Fr2NaGaCl6 (Fm-3m)

This crystal was modelled from Fr2NaInF6 (Fm-3m; itself a constructed crystal) by replacing In by Ga, then replacing F by Cl.

How was it computed?
The geometry is from r2SCAN (our DFT code, 500 eV cutoff) under symmetry constraints. Single-point runs followed with the hybrid HSE06 (our DFT code). Values from PBEsol (our DFT code) follow a separate relaxation.

Computing times, on virtual CPUs of a shared AMD EPYC server
Method | k-points | One run
r2SCAN (our DFT code) | 5×5×5 | 31 s on 1 CPU
PBEsol (our DFT code) | 5×5×5 | 23 s on 1 CPU
r2SCAN+D3(BJ)-ATM (our DFT code) | 5×5×5 | 26 s on 1 CPU
r2SCANh (VASP) | 3×3×3 | not given
HSE06 (our DFT code) | 3×3×3 | 50 s on 2 CPUs
HSE06+BSE (VASP) | 4×4×4 | not given
One run is the wall time to compute the 10-atom cell from scratch, at fixed geometry with those k-points, plus any analysis of its bands, orbitals and charges, which differs between methods. The time of a method with +BSE in its name includes its semilocal bands and screening, but not the run whose gap it borrows.

Where are the atoms?
The crystal is cubic (Fm-3m). Its primitive cell in extended XYZ format, in Å:
10
Lattice="0 5.2252 5.2252 5.2252 0 5.2252 5.2252 5.2252 0" pbc="T T T"
Cl 2.832 5.225 5.225
Cl 7.618 5.225 5.225
Cl 5.225 2.832 5.225
Cl 5.225 7.618 5.225
Cl 5.225 5.225 2.832
Cl 5.225 5.225 7.618
Na 0 0 0
Ga 5.225 5.225 5.225
Fr 2.613 2.613 2.613
Fr 7.838 7.838 7.838

Na has 6 Cl at 2.83 Å; Ga has 6 Cl at 2.39 Å.

What is known of its stability?
At 0 K, r2SCAN finds no imaginary vibration at the zone centre.

What does the calculation predict?
Property | r2SCAN | HSE06 | PBEsol
Band gap (eV) | 3.35 | 4.18 | 2.76
Formation energy (eV/atom) | −1.891 | n/a | −1.676
Volume per atom (Å³) | 28.53 | n/a | 27.78
Mean static permittivity | 7.6 | n/a | 8.2
Bulk modulus (GPa) | n/a | n/a | 22
Harmonic-mean electron mass (m_e) | 0.477 | n/a | 0.433

In r2SCAN the gap is direct; the valence edge is mainly Cl p; the conduction edge is mainly Ga s and Cl p. Excitons were added by the Bethe-Salpeter equation (HSE06+BSE, in VASP), on PBEsol bands moved rigidly to the gap of HSE06. In tests, such excitons' binding energies lay up to 35% above those of published calculations. The ions are held still. In a polar crystal their screening weakens the real binding, at times severalfold if it is well under 1 eV. The equation's k-mesh and limited bands can put its refractive index 5% off, or 10% near the absorption edge. HSE06's gap is often 1 to 3 eV too narrow in a wide-gap crystal, and about 1 eV in a thin film, which puts the excitons too low by as much, and an index up to 15% too high. In HSE06+BSE, the lowest direct exciton's binding energy is 0.92 eV and the mean refractive index at 589 nm is 1.90. The binding energy counts from the smallest direct gap, and that exciton is dark or weak.